Relaxed structures from a DFT study of Sc on Ga's site at the I2 stacking fault on (0001) in GaN (P63mc)

They can include metastable forms and reference structures, such as a clean host or a free molecule. Learned potentials proposed many of the starting structures, and made any amorphous part.

A guest at one site (Ga119N120Sc), relaxed in r2SCAN:
240
Lattice="9.551 -5.5143 0 0 11.0286 0 -1.5918 -0.9191 25.9299" pbc="T T T"
N 4.776 -2.757 1.947
N 7.96 -2.757 1.947
N 0.001 0 1.948
N 3.184 0 1.948
N 6.368 0 1.947
N 1.593 2.757 1.948
N 4.776 2.757 1.947
N 7.96 2.757 1.947
N 0.001 5.515 1.947
N 3.184 5.515 1.947
N 6.368 5.514 1.947
N 1.593 8.272 1.947
Ga 6.368 -3.676 2.586
Ga 1.593 -0.919 2.587
Ga 4.776 -0.919 2.587
Ga 7.96 -0.919 2.586
Ga 0.001 1.838 2.587
Ga 3.184 1.838 2.587
Ga 6.368 1.838 2.586
Ga 1.593 4.596 2.587
Ga 4.776 4.595 2.586
Ga 7.96 4.596 2.587
Ga 0.001 7.353 2.586
Ga 3.184 7.353 2.586
N 6.369 -3.676 4.536
N 1.593 -0.919 4.538
N 4.777 -0.919 4.538
N 7.96 -0.919 4.536
N 0.001 1.838 4.539
N 3.184 1.838 4.538
N 6.367 1.838 4.536
N 1.593 4.596 4.538
N 4.776 4.595 4.536
N 7.96 4.595 4.538
N 0.001 7.353 4.536
N 3.184 7.353 4.536
Ga 4.777 -2.758 5.175
Ga 7.96 -2.757 5.177
Ga 0.001 0 5.178
Ga 3.185 0 5.178
Ga 6.369 0.001 5.175
Ga 1.593 2.758 5.178
Ga 4.776 2.757 5.177
Ga 7.959 2.756 5.175
Ga 0 5.516 5.175
Ga 3.185 5.516 5.175
Ga 6.367 5.515 5.175
Ga 1.593 8.272 5.177
N 4.778 -2.76 7.125
N 7.96 -2.757 7.129
N -0.001 -0.001 7.129
N 3.186 -0.001 7.129
N 6.372 0.001 7.125
N 1.593 2.759 7.129
N 4.776 2.757 7.129
N 7.958 2.754 7.125
N -0.001 5.518 7.125
N 3.186 5.518 7.125
N 6.364 5.515 7.125
N 1.593 8.272 7.129
Ga 6.369 -3.678 7.769
Ga 1.593 -0.919 7.768
Ga 4.782 -0.922 7.759
Ga 7.962 -0.919 7.769
Ga 0 1.839 7.768
Ga 3.185 1.839 7.768
Ga 6.367 1.837 7.769
Ga 1.593 4.603 7.759
Ga 4.774 4.595 7.769
Ga 7.954 4.592 7.759
Ga 0 7.354 7.769
Ga 3.185 7.354 7.769
N 6.372 -3.68 9.722
N 1.593 -0.917 9.72
N 4.792 -0.928 9.705
N 7.966 -0.92 9.722
N 0.003 1.837 9.72
N 3.183 1.837 9.721
N 6.364 1.834 9.722
N 1.593 4.614 9.705
N 4.771 4.594 9.722
N 7.944 4.586 9.705
N -0.001 7.358 9.722
N 3.186 7.358 9.722
Ga -0.02 -0.012 10.34
Ga 3.205 -0.012 10.34
Ga 1.593 2.781 10.34
Ga 4.782 -2.759 10.36
Ga 7.963 -2.758 10.362
Ga 6.373 -0.004 10.36
Ga 4.774 2.756 10.362
Ga 7.954 2.755 10.36
Ga 0.002 5.521 10.36
Ga 3.183 5.521 10.36
Ga 6.363 5.51 10.36
Ga 1.593 8.275 10.362
N 4.792 -2.77 12.315
N 7.963 -2.759 12.318
N -0.086 -0.05 12.281
N 3.271 -0.05 12.281
N 6.387 -0.007 12.315
N 7.944 2.744 12.315
N 4.773 2.756 12.318
N 1.593 2.857 12.281
N -0.003 5.535 12.315
N 3.188 5.535 12.315
N 6.349 5.507 12.315
N 1.593 8.275 12.318
Ga 7.931 -4.602 12.956
Ga 3.204 -1.859 12.956
Ga 6.372 -1.84 12.961
Sc 1.592 0.919 12.961
Ga 4.805 0.913 12.956
Ga 7.96 0.919 12.962
Ga -0.008 3.705 12.956
Ga 3.193 3.705 12.956
Ga 6.364 3.674 12.96
Ga 1.593 6.438 12.96
Ga 4.776 6.434 12.962
Ga -0.019 9.169 12.956
N 7.958 -4.594 14.916
N 3.184 -1.84 14.916
N 6.367 -1.837 14.916
N 4.778 0.921 14.916
N 7.96 0.919 14.917
N -0.001 3.677 14.916
N 3.186 3.677 14.916
N 6.369 3.677 14.916
N 1.593 6.433 14.916
N 4.776 6.434 14.917
N 0.001 9.189 14.916
N 1.593 0.919 15.025
Ga 6.366 -3.675 15.561
Ga 1.593 -0.933 15.588
Ga 4.775 -0.918 15.56
Ga 7.958 -0.918 15.561
Ga -0.011 1.845 15.588
Ga 3.196 1.845 15.588
Ga 6.37 1.839 15.561
Ga 1.593 4.594 15.56
Ga 4.778 4.597 15.561
Ga 7.961 4.596 15.56
Ga 0.001 7.351 15.561
Ga 3.185 7.351 15.561
N 6.367 -3.676 17.513
N 1.593 -0.929 17.533
N 4.775 -0.918 17.513
N 7.959 -0.918 17.513
N -0.008 1.844 17.533
N 3.193 1.844 17.533
N 6.369 1.839 17.513
N 1.592 4.595 17.513
N 4.777 4.596 17.513
N 7.961 4.596 17.513
N 0 7.351 17.513
N 3.185 7.351 17.513
Ga 1.593 0.919 18.149
Ga 7.955 -4.596 18.161
Ga 3.188 -1.842 18.161
Ga 6.368 -1.838 18.153
Ga 4.781 0.918 18.161
Ga 7.96 0.919 18.154
Ga -0.001 3.681 18.161
Ga 3.186 3.681 18.161
Ga 6.368 3.677 18.153
Ga 1.593 6.433 18.153
Ga 4.776 6.434 18.154
Ga -0.003 9.187 18.161
N 7.958 -4.596 20.11
N 3.187 -1.839 20.11
N 6.369 -1.838 20.105
N 1.593 0.919 20.104
N 4.778 0.918 20.11
N 7.96 0.919 20.105
N 0.001 3.679 20.11
N 3.184 3.679 20.11
N 6.368 3.676 20.105
N 1.593 6.434 20.105
N 4.776 6.434 20.105
N -0.001 9.19 20.11
Ga 6.367 -3.676 20.747
Ga 1.593 -0.918 20.744
Ga 4.778 -0.92 20.748
Ga 7.959 -0.918 20.747
Ga 0.001 1.838 20.744
Ga 3.184 1.838 20.744
Ga 6.369 1.839 20.747
Ga 1.593 4.597 20.748
Ga 4.777 4.596 20.747
Ga 7.959 4.595 20.748
Ga 0.001 7.352 20.747
Ga 3.185 7.352 20.747
N 6.368 -3.676 22.698
N 1.592 -0.919 22.696
N 4.777 -0.919 22.698
N 7.959 -0.919 22.698
N 0.001 1.838 22.696
N 3.184 1.838 22.696
N 6.369 1.839 22.698
N 1.592 4.596 22.698
N 4.777 4.596 22.698
N 7.96 4.595 22.698
N 0.001 7.352 22.698
N 3.184 7.352 22.698
Ga 7.96 -4.595 23.336
Ga 3.184 -1.838 23.336
Ga 6.368 -1.838 23.338
Ga 1.592 0.919 23.335
Ga 4.776 0.92 23.336
Ga 7.96 0.919 23.337
Ga 0 3.676 23.336
Ga 3.185 3.676 23.336
Ga 6.368 3.676 23.338
Ga 1.593 6.434 23.338
Ga 4.776 6.434 23.337
Ga 0.001 9.191 23.336
N 7.96 -4.595 25.287
N 3.184 -1.838 25.287
N 6.368 -1.838 25.288
N 1.592 0.919 25.287
N 4.776 0.919 25.287
N 7.96 0.919 25.288
N 0.001 3.676 25.287
N 3.184 3.676 25.287
N 6.368 3.676 25.288
N 1.593 6.434 25.288
N 4.776 6.434 25.288
N 0.001 9.191 25.287
Ga 3.184 -3.676 25.927
Ga 6.368 -3.676 25.927
Ga -1.591 -0.919 25.927
Ga 1.593 -0.919 25.927
Ga 4.776 -0.919 25.926
Ga 0.001 1.838 25.927
Ga 3.184 1.838 25.926
Ga 6.368 1.838 25.927
Ga -1.591 4.595 25.927
Ga 1.592 4.595 25.926
Ga 4.776 4.595 25.927
Ga 0.001 7.353 25.927

A guest at one site (Ga119N120Sc), relaxed in r2SCAN:
240
Lattice="9.551 -5.5143 0 0 11.0286 0 -1.5918 -0.9191 25.9299" pbc="T T T"
N 4.776 -2.757 1.944
N 7.96 -2.758 1.948
N 0 0 1.949
N 3.183 -0.001 1.948
N 6.367 0 1.945
N 1.591 2.756 1.948
N 4.775 2.757 1.944
N 7.959 2.758 1.948
N 0 5.514 1.944
N 3.184 5.514 1.945
N 6.368 5.513 1.948
N 1.592 8.273 1.948
Ga 6.367 -3.676 2.584
Ga 1.591 -0.918 2.591
Ga 4.776 -0.92 2.584
Ga 7.96 -0.918 2.584
Ga 0 1.836 2.591
Ga 3.184 1.838 2.584
Ga 6.366 1.838 2.584
Ga 1.592 4.596 2.584
Ga 4.775 4.594 2.584
Ga 7.961 4.596 2.591
Ga 0 7.351 2.584
Ga 3.185 7.352 2.584
N 6.365 -3.675 4.533
N 1.59 -0.918 4.545
N 4.777 -0.921 4.534
N 7.96 -0.917 4.534
N 0 1.836 4.545
N 3.186 1.839 4.533
N 6.366 1.837 4.534
N 1.592 4.597 4.534
N 4.774 4.594 4.534
N 7.961 4.596 4.545
N 0 7.35 4.534
N 3.186 7.351 4.534
Ga 4.775 -2.757 5.178
Ga 7.955 -2.754 5.172
Ga 0 0 5.195
Ga 3.188 0.002 5.172
Ga 6.367 0 5.176
Ga 1.596 2.76 5.172
Ga 4.776 2.757 5.178
Ga 7.959 2.752 5.172
Ga 0 5.513 5.178
Ga 3.184 5.514 5.176
Ga 6.363 5.516 5.172
Ga 1.592 8.266 5.172
N 4.774 -2.757 7.13
N 7.949 -2.749 7.12
N 3.195 0.004 7.12
N 6.367 0 7.126
N 7.957 2.745 7.12
N 1.601 2.765 7.12
N 4.776 2.758 7.13
N 0 5.513 7.13
N 3.184 5.514 7.126
N 6.356 5.519 7.12
N 1.594 8.259 7.12
N 0 0 7.165
Ga 6.367 -3.676 7.77
Ga 1.621 -0.936 7.754
Ga 4.781 -0.92 7.771
Ga 7.957 -0.914 7.771
Ga 3.184 1.838 7.77
Ga 6.364 1.834 7.771
Ga 0 1.871 7.754
Ga 1.594 4.6 7.771
Ga 4.77 4.594 7.771
Ga 7.93 4.578 7.754
Ga 3.187 7.348 7.771
Ga 0 7.352 7.77
N 6.371 -3.679 9.724
N 1.692 -0.977 9.689
N 4.797 -0.926 9.724
N 7.954 -0.897 9.724
N 3.18 1.836 9.724
N 6.351 1.822 9.724
N 0 1.954 9.688
N 7.859 4.537 9.688
N 1.597 4.617 9.724
N 4.754 4.589 9.724
N 3.2 7.337 9.724
N 0 7.357 9.724
Sc 0 0 10.323
Ga 4.779 -2.759 10.364
Ga 7.948 -2.726 10.364
Ga 3.216 -0.006 10.364
Ga 6.367 0 10.371
Ga 7.938 2.732 10.364
Ga 1.603 2.788 10.364
Ga 4.772 2.755 10.364
Ga 0 5.518 10.364
Ga 3.184 5.514 10.371
Ga 6.335 5.508 10.364
Ga 1.613 8.246 10.364
N 4.775 -2.757 12.32
N 7.956 -2.756 12.322
N 3.186 0.002 12.322
N 6.367 0 12.326
N 1.595 2.759 12.322
N 4.776 2.757 12.32
N 7.959 2.754 12.322
N 0 5.513 12.32
N 3.184 5.514 12.326
N 6.365 5.516 12.322
N 1.592 8.268 12.322
N 0 0 12.399
Ga 7.952 -4.592 12.984
Ga 3.183 -1.838 12.963
Ga 6.365 -1.838 12.967
Ga 1.598 0.923 12.984
Ga 4.777 0.921 12.967
Ga 7.96 0.916 12.967
Ga 0 3.675 12.963
Ga 3.186 3.676 12.967
Ga 6.368 3.676 12.963
Ga 1.591 6.431 12.967
Ga 4.774 6.435 12.967
Ga 0 9.183 12.984
N 7.952 -4.591 14.934
N 3.182 -1.838 14.918
N 6.365 -1.838 14.92
N 1.599 0.923 14.934
N 4.777 0.921 14.92
N 7.96 0.917 14.92
N 0 3.675 14.918
N 3.186 3.676 14.92
N 6.368 3.677 14.918
N 1.591 6.431 14.92
N 4.774 6.435 14.92
N 0 9.182 14.934
Ga 6.362 -3.673 15.569
Ga 1.592 -0.919 15.565
Ga 4.774 -0.918 15.562
Ga 7.959 -0.921 15.562
Ga 0 1.838 15.565
Ga 3.189 1.841 15.569
Ga 6.369 1.838 15.562
Ga 1.592 4.593 15.562
Ga 4.777 4.597 15.562
Ga 7.959 4.595 15.565
Ga 0 7.346 15.569
Ga 3.182 7.353 15.562
N 6.365 -3.675 17.519
N 1.592 -0.919 17.516
N 4.775 -0.919 17.514
N 7.959 -0.92 17.513
N 0 1.838 17.516
N 3.186 1.839 17.519
N 6.368 1.838 17.513
N 1.592 4.594 17.513
N 4.776 4.596 17.513
N 7.959 4.595 17.516
N 0 7.349 17.519
N 3.183 7.352 17.513
Ga 7.959 -4.595 18.154
Ga 3.184 -1.838 18.154
Ga 6.367 -1.837 18.155
Ga 1.593 0.919 18.154
Ga 4.777 0.919 18.155
Ga 7.959 0.918 18.155
Ga 0 3.676 18.154
Ga 3.185 3.677 18.155
Ga 6.367 3.676 18.154
Ga 1.592 6.432 18.155
Ga 4.774 6.433 18.155
Ga 0 9.189 18.154
N 7.959 -4.595 20.105
N 3.184 -1.838 20.105
N 6.367 -1.838 20.106
N 1.592 0.919 20.105
N 4.776 0.919 20.106
N 7.959 0.918 20.106
N 0 3.676 20.105
N 3.184 3.677 20.106
N 6.367 3.676 20.105
N 1.592 6.433 20.106
N 4.775 6.433 20.106
N 0 9.19 20.105
Ga 6.367 -3.676 20.744
Ga 1.592 -0.919 20.744
Ga 4.775 -0.919 20.745
Ga 7.959 -0.919 20.745
Ga 0 1.838 20.744
Ga 3.184 1.838 20.744
Ga 6.368 1.838 20.745
Ga 1.592 4.595 20.745
Ga 4.776 4.595 20.745
Ga 7.959 4.595 20.744
Ga 0 7.352 20.744
Ga 3.184 7.352 20.745
N 6.367 -3.677 22.695
N 1.592 -0.919 22.695
N 4.775 -0.919 22.696
N 7.959 -0.919 22.696
N 0 1.838 22.695
N 3.184 1.838 22.696
N 6.368 1.838 22.696
N 1.592 4.595 22.696
N 4.776 4.595 22.696
N 7.959 4.595 22.695
N 0 7.352 22.695
N 3.184 7.352 22.696
Ga 7.959 -4.596 23.335
Ga 3.183 -1.838 23.335
Ga 6.367 -1.839 23.335
Ga 1.592 0.919 23.335
Ga 4.776 0.919 23.335
Ga 7.959 0.919 23.335
Ga 0 3.676 23.335
Ga 3.184 3.676 23.335
Ga 6.368 3.676 23.336
Ga 1.592 6.433 23.335
Ga 4.776 6.433 23.335
Ga 0 9.19 23.335
N 7.959 -4.596 25.286
N 3.183 -1.838 25.286
N 6.367 -1.839 25.286
N 1.591 0.919 25.286
N 4.776 0.919 25.286
N 7.959 0.919 25.286
N 0 3.675 25.286
N 3.184 3.676 25.286
N 6.368 3.676 25.287
N 1.591 6.433 25.286
N 4.776 6.433 25.286
N 0 9.191 25.286
Ga 3.184 -3.676 25.924
Ga 6.368 -3.677 25.926
Ga -1.592 -0.919 25.927
Ga 1.591 -0.92 25.926
Ga 4.776 -0.919 25.924
Ga -0.001 1.837 25.926
Ga 3.184 1.838 25.924
Ga 6.367 1.839 25.926
Ga -1.592 4.595 25.924
Ga 1.592 4.595 25.924
Ga 4.776 4.595 25.926
Ga 0 7.353 25.926

A guest at one site (Ga119N120Sc), relaxed in r2SCAN:
240
Lattice="9.551 -5.5143 0 0 11.0286 0 -1.5918 -0.9191 25.9299" pbc="T T T"
Ga 4.776 -2.757 0
Ga 7.96 -2.757 -0.001
Ga 0.001 0 0
Ga 3.184 0 -0.002
Ga 6.368 0 -0.002
Ga 1.592 2.757 -0.002
Ga 4.776 2.757 -0.002
Ga 7.96 2.757 -0.002
Ga 0.001 5.514 0
Ga 3.185 5.514 -0.002
Ga 6.368 5.514 -0.002
Ga 1.592 8.271 -0.001
N 7.96 -2.757 1.95
N 3.184 0 1.949
N 6.368 0 1.949
N 1.592 2.757 1.949
N 4.776 2.757 1.949
N 7.96 2.757 1.949
N 3.184 5.514 1.949
N 6.368 5.514 1.949
N 1.592 8.271 1.95
N 4.776 -2.757 1.95
N 0.001 0 1.95
N 0 5.514 1.95
Ga 6.368 -3.676 2.589
Ga 1.593 -0.919 2.589
Ga 4.776 -0.919 2.589
Ga 7.96 -0.919 2.589
Ga 0.001 1.838 2.589
Ga 3.184 1.838 2.588
Ga 6.368 1.838 2.589
Ga 1.593 4.595 2.589
Ga 4.776 4.595 2.589
Ga 7.96 4.595 2.589
Ga 0 7.353 2.589
Ga 3.184 7.352 2.589
N 6.368 -3.676 4.539
N 1.592 -0.919 4.54
N 4.776 -0.919 4.54
N 7.96 -0.919 4.54
N 0.001 1.838 4.54
N 3.184 1.838 4.539
N 6.368 1.838 4.539
N 1.593 4.595 4.54
N 4.776 4.595 4.539
N 7.96 4.595 4.54
N 0.001 7.352 4.539
N 3.184 7.353 4.54
Ga 4.777 -2.757 5.179
Ga 7.96 -2.758 5.179
Ga 0 0 5.179
Ga 3.184 0 5.179
Ga 6.368 0 5.179
Ga 1.593 2.757 5.179
Ga 4.776 2.757 5.179
Ga 7.96 2.757 5.179
Ga 0.001 5.515 5.179
Ga 3.184 5.515 5.179
Ga 6.368 5.515 5.179
Ga 1.592 8.272 5.179
N 4.777 -2.757 7.129
N 7.96 -2.758 7.129
N 0 -0.001 7.13
N 3.184 0 7.129
N 6.369 0 7.13
N 1.593 2.757 7.129
N 4.776 2.757 7.129
N 7.96 2.756 7.129
N 0.001 5.515 7.129
N 3.184 5.515 7.13
N 6.367 5.515 7.129
N 1.591 8.272 7.129
Ga 6.368 -3.676 7.771
Ga 1.592 -0.919 7.768
Ga 4.776 -0.919 7.768
Ga 7.962 -0.92 7.768
Ga 0.001 1.838 7.768
Ga 3.184 1.838 7.769
Ga 6.368 1.838 7.768
Ga 1.592 4.595 7.768
Ga 4.776 4.595 7.768
Ga 7.958 4.594 7.768
Ga 0.001 7.352 7.771
Ga 3.184 7.355 7.768
N 6.368 -3.676 9.723
N 1.592 -0.918 9.719
N 4.777 -0.918 9.719
N 7.966 -0.922 9.717
N 0.001 1.837 9.719
N 3.184 1.838 9.72
N 6.368 1.837 9.719
N 1.594 4.596 9.719
N 4.775 4.596 9.719
N 7.954 4.592 9.718
N 0.001 7.352 9.723
N 3.184 7.359 9.717
Ga -0.005 -0.003 10.35
Ga 6.374 -0.003 10.35
Ga 3.184 5.521 10.35
Ga 4.776 -2.754 10.361
Ga 7.962 -2.759 10.361
Ga 3.184 0 10.357
Ga 1.593 2.757 10.357
Ga 4.776 2.757 10.357
Ga 7.958 2.756 10.361
Ga 0.003 5.513 10.361
Ga 6.366 5.513 10.361
Ga 1.592 8.274 10.361
N 4.777 -2.751 12.315
N 7.964 -2.761 12.315
N -0.015 -0.009 12.297
N 3.184 0.002 12.312
N 6.383 -0.009 12.297
N 1.594 2.756 12.312
N 4.774 2.756 12.312
N 7.955 2.753 12.315
N 0.006 5.512 12.315
N 3.184 5.532 12.297
N 6.362 5.512 12.315
N 1.591 8.278 12.315
Ga 1.572 0.907 12.936
Ga 4.796 0.907 12.936
Ga 3.184 3.7 12.936
Ga 7.955 -4.6 12.955
Ga 3.184 -1.834 12.959
Ga 6.374 -1.84 12.955
Ga 7.965 0.915 12.955
Ga 0.004 3.674 12.959
Ga 6.365 3.674 12.959
Ga 1.594 6.44 12.955
Ga 4.775 6.44 12.955
Ga -0.006 9.188 12.955
N 7.94 -4.603 14.909
N 6.385 -1.851 14.91
N 3.184 -1.833 14.915
N 1.506 0.869 14.876
N 4.863 0.869 14.876
N 7.98 0.911 14.91
N 0.005 3.674 14.915
N 6.363 3.674 14.915
N 3.184 3.776 14.876
N 1.589 6.455 14.91
N 4.779 6.455 14.91
N -0.016 9.177 14.909
Ga 6.368 -3.676 15.559
Ga 1.57 -0.94 15.552
Ga 4.799 -0.94 15.552
Ga 7.965 -0.922 15.557
Ga -0.029 1.829 15.552
Sc 3.184 1.838 15.558
Ga 6.397 1.829 15.552
Ga 1.586 4.625 15.552
Ga 4.782 4.625 15.552
Ga 7.955 4.592 15.557
Ga 0.001 7.352 15.559
Ga 3.184 7.358 15.557
N 6.368 -3.676 17.512
N 1.59 -0.92 17.51
N 4.779 -0.92 17.51
N 7.961 -0.92 17.51
N -0.002 1.836 17.51
N 6.37 1.836 17.51
N 1.593 4.598 17.51
N 4.775 4.598 17.51
N 7.959 4.595 17.51
N 0 7.352 17.512
N 3.184 7.353 17.51
N 3.184 1.838 17.616
Ga 7.957 -4.597 18.154
Ga 3.184 -1.837 18.151
Ga 6.37 -1.84 18.154
Ga 1.58 0.912 18.18
Ga 4.788 0.912 18.18
Ga 7.962 0.918 18.154
Ga 0.002 3.675 18.151
Ga 3.184 3.691 18.18
Ga 6.367 3.675 18.151
Ga 1.592 6.436 18.154
Ga 4.776 6.436 18.154
Ga -0.002 9.189 18.154
N 7.958 -4.596 20.105
N 3.184 -1.837 20.104
N 6.369 -1.839 20.105
N 1.583 0.914 20.125
N 4.785 0.914 20.125
N 7.961 0.918 20.105
N 0.002 3.676 20.104
N 3.184 3.686 20.125
N 6.367 3.676 20.104
N 1.592 6.435 20.105
N 4.776 6.435 20.105
N -0.001 9.189 20.105
Ga 6.368 -3.676 20.746
Ga 7.96 -0.92 20.745
Ga 3.184 1.838 20.742
Ga 7.959 4.595 20.745
Ga 0 7.352 20.746
Ga 3.184 7.353 20.745
Ga 1.591 -0.924 20.753
Ga 4.777 -0.924 20.753
Ga -0.004 1.839 20.753
Ga 6.373 1.839 20.753
Ga 1.589 4.599 20.753
Ga 4.779 4.599 20.753
N 6.368 -3.676 22.697
N 1.592 -0.922 22.702
N 4.776 -0.922 22.702
N 7.959 -0.919 22.697
N -0.002 1.839 22.702
N 3.184 1.838 22.697
N 6.37 1.839 22.702
N 1.59 4.596 22.702
N 4.778 4.596 22.702
N 7.96 4.595 22.697
N 0 7.352 22.697
N 3.184 7.352 22.697
Ga 7.959 -4.596 23.339
Ga 3.184 -1.84 23.341
Ga 6.369 -1.839 23.339
Ga 1.593 0.919 23.337
Ga 4.776 0.919 23.337
Ga 7.961 0.919 23.339
Ga -0.001 3.677 23.341
Ga 3.184 3.676 23.337
Ga 6.369 3.677 23.341
Ga 1.592 6.434 23.339
Ga 4.776 6.434 23.339
Ga 0 9.19 23.339
N 7.959 -4.596 25.29
N 3.184 -1.839 25.291
N 6.369 -1.838 25.29
N 1.592 0.919 25.288
N 4.776 0.919 25.288
N 7.96 0.919 25.29
N 0 3.676 25.291
N 3.184 3.676 25.288
N 6.368 3.676 25.291
N 1.592 6.434 25.29
N 4.776 6.434 25.29
N 0 9.19 25.29
